Relaxed structures: NbSi

Films of NbSi with (001) faces were cut to different thicknesses. Each has the bulk's composition, and bare surfaces. The in-plane lattice was held at the bulk's, and all atoms relaxed.

NbSi (P213), relaxed in r2SCAN:
{"group": "P2_13", "cell": {"a": 5.044}, "sites": [["Nb", "4a", 0.1105, 0.1105, 0.1105], ["Si", "4a", 0.0969, 0.5969, 0.9031]]}

NbSi (P213), relaxed in PBEsol:
{"group": "P2_13", "cell": {"a": 5.011}, "sites": [["Nb", "4a", 0.1098, 0.1098, 0.1098], ["Si", "4a", 0.0971, 0.5971, 0.9029]]}

NbSi (P213), relaxed in r2SCAN+rVV10:
{"group": "P2_13", "cell": {"a": 5.035}, "sites": [["Nb", "4a", 0.1103, 0.1103, 0.1103], ["Si", "4a", 0.0969, 0.5969, 0.9031]]}

The (001) surface of NbSi (P213), 5.0 Å film, relaxed in r2SCAN:
8
Lattice="5.0438 0 0 0 5.0438 0 0 0 16.606" pbc="T T F"
Nb 0.943 2.082 6.802
Si 3.523 2.966 6.856
Nb 3.121 0.442 7.549
Si 0.513 4.598 7.459
Si 4.531 2.076 9.147
Nb 1.923 2.963 9.057
Si 1.52 0.444 9.75
Nb 4.101 4.604 9.804

The (001) surface of NbSi (P213), 5.0 Å film, relaxed in PBEsol:
8
Lattice="5.0114 0 0 0 5.0114 0 0 0 16.606" pbc="T T F"
Nb 0.924 2.051 6.78
Si 3.494 2.952 6.812
Si 0.494 4.569 7.477
Nb 3.082 0.451 7.582
Nb 1.93 2.957 9.024
Si 4.518 2.063 9.129
Si 1.517 0.446 9.794
Nb 4.088 4.557 9.826

The (001) surface of NbSi (P213), 5.0 Å film, relaxed in r2SCAN+rVV10:
8
Lattice="5.0345 0 0 0 5.0345 0 0 0 16.606" pbc="T T F"
Nb 0.937 2.072 6.79
Si 3.519 2.963 6.839
Si 0.505 4.59 7.467
Nb 3.108 0.443 7.561
Nb 1.927 2.961 9.045
Si 4.529 2.073 9.139
Si 1.516 0.445 9.767
Nb 4.098 4.59 9.816

The (001) surface of NbSi (P213), 7.5 Å film, relaxed in r2SCAN:
12
Lattice="5.0438 0 0 0 5.0438 0 0 0 19.1117" pbc="T T F"
Nb 0.777 2.066 6.715
Si 3.389 3.062 6.832
Si 0.333 4.669 7.506
Nb 2.946 0.556 7.559
Nb 1.806 3.065 9.002
Si 4.401 2.013 9.121
Si 1.879 0.509 9.991
Nb 4.328 4.5 10.11
Nb 0.424 1.966 11.553
Si 2.855 2.897 11.606
Si 0.867 4.504 12.279
Nb 3.299 0.456 12.397

The (001) surface of NbSi (P213), 7.5 Å film, relaxed in PBEsol:
12
Lattice="5.0114 0 0 0 5.0114 0 0 0 19.1117" pbc="T T F"
Nb 0.773 2.049 6.727
Si 3.356 3.046 6.835
Si 0.336 4.635 7.524
Nb 2.924 0.554 7.565
Nb 1.8 3.048 9.008
Si 4.377 1.997 9.121
Si 1.871 0.509 9.99
Nb 4.305 4.469 10.103
Nb 0.418 1.952 11.546
Si 2.842 2.882 11.587
Si 0.851 4.471 12.276
Nb 3.278 0.457 12.385

The (001) surface of NbSi (P213), 7.5 Å film, relaxed in r2SCAN+rVV10:
12
Lattice="5.0345 0 0 0 5.0345 0 0 0 19.1117" pbc="T T F"
Nb 0.775 2.06 6.713
Si 3.381 3.058 6.829
Si 0.332 4.659 7.51
Nb 2.94 0.555 7.56
Nb 1.805 3.06 9.002
Si 4.394 2.009 9.119
Si 1.877 0.508 9.992
Nb 4.323 4.492 10.109
Nb 0.422 1.962 11.552
Si 2.85 2.893 11.601
Si 0.864 4.494 12.282
Nb 3.292 0.457 12.399

The (001) surface of NbSi (P213), 10.0 Å film, relaxed in r2SCAN:
16
Lattice="5.0438 0 0 0 5.0438 0 0 0 21.6174" pbc="T T F"
Nb 0.915 2.046 6.715
Si 3.52 3.012 6.81
Si 0.464 4.638 7.494
Nb 3.082 0.514 7.584
Nb 1.921 3.041 9.012
Si 4.533 1.991 9.11
Si 1.989 0.454 10.023
Nb 4.472 4.479 10.072
Nb 0.571 1.957 11.545
Si 3.055 2.976 11.594
Si 0.511 4.513 12.508
Nb 3.123 0.519 12.606
Nb 1.962 3.036 14.033
Si 4.58 2.116 14.124
Si 1.524 0.49 14.808
Nb 4.129 4.568 14.903

The (001) surface of NbSi (P213), 10.0 Å film, relaxed in PBEsol:
16
Lattice="5.0114 0 0 0 5.0114 0 0 0 21.6174" pbc="T T F"
Nb 0.898 2.028 6.735
Si 3.477 2.998 6.828
Si 0.456 4.605 7.521
Nb 3.047 0.514 7.594
Nb 1.906 3.022 9.027
Si 4.498 1.973 9.122
Si 1.983 0.452 10.031
Nb 4.447 4.451 10.078
Nb 0.565 1.946 11.54
Si 3.029 2.958 11.587
Si 0.514 4.479 12.496
Nb 3.106 0.517 12.59
Nb 1.964 3.02 14.023
Si 4.555 2.1 14.096
Si 1.534 0.493 14.789
Nb 4.114 4.534 14.883

The (001) surface of NbSi (P213), 10.0 Å film, relaxed in r2SCAN+rVV10:
16
Lattice="5.0345 0 0 0 5.0345 0 0 0 21.6174" pbc="T T F"
Nb 0.91 2.039 6.714
Si 3.509 3.008 6.811
Si 0.459 4.627 7.497
Nb 3.071 0.513 7.587
Nb 1.917 3.036 9.014
Si 4.523 1.989 9.111
Si 1.987 0.454 10.027
Nb 4.466 4.472 10.074
Nb 0.568 1.955 11.544
Si 3.047 2.971 11.59
Si 0.511 4.506 12.507
Nb 3.117 0.519 12.604
Nb 1.964 3.031 14.03
Si 4.575 2.109 14.121
Si 1.525 0.491 14.806
Nb 4.125 4.557 14.904
